Relaxed structures: Fm-3m KI(100) on P4/nmm Ba2OTe(001)

1 cell of KI(100) on 1 of Ba2OTe(001), with [01-1] along [100]; the film is strained by +1.7% and +1.7% in the plane and −0.1% along its normal. The learned potential PET-MAD placed the film on the substrate, for up to three pairs of terminations. DFT then relaxed up to 6 Å on each side of the interface, with the rest of the substrate held and the rest of the film rigid, and the same atoms of each slab alone.

The interface (8 Ba, 6 I, 6 K, 4 O and 4 Te atoms), relaxed in r2SCAN+rVV10:
28
Lattice="5.0417 0 0 0 5.0417 0 0 0 51.2" pbc="T T F"
Ba 0.003 2.524 6.833
Te 2.523 0.003 7.154
O 0.005 2.526 9.213
Ba 5.036 0 10.119
Ba 2.514 2.521 10.114
O 2.521 0 10.995
Te 0 2.521 13.08
Ba 2.521 0 13.434
Ba 0 2.521 16.748
Te 2.521 0 17.102
O 0 2.521 19.187
Ba 5.034 0.002 20.074
Ba 2.517 2.522 20.077
O 2.511 0.004 20.959
Te 5.029 2.525 23.09
Ba 2.509 0.004 23.378
K 5.015 2.522 26.758
I 2.494 0.002 26.961
I 4.988 2.519 30.331
K 2.466 0.001 30.394
K 4.968 2.514 33.853
I 2.447 5.035 33.853
I 4.968 2.514 37.356
K 2.447 5.035 37.356
I 2.442 5.036 40.849
K 4.979 2.524 40.864
K 2.449 5.038 44.327
I 4.969 2.515 44.365

The strained slab of Fm-3m KI(100) alone (6 I and 6 K atoms), relaxed in r2SCAN+rVV10:
12
Lattice="5.0417 0 0 0 5.0417 0 0 0 30.72" pbc="T T F"
I 2.442 0.003 6.6
K 4.964 2.521 6.662
I 4.961 2.52 10.124
K 2.441 5.039 10.101
K 4.959 2.513 13.607
I 2.438 5.034 13.607
I 4.959 2.513 17.11
K 2.438 5.034 17.11
K 4.971 2.523 20.619
I 2.434 5.035 20.603
I 4.961 2.514 24.12
K 2.441 5.037 24.081
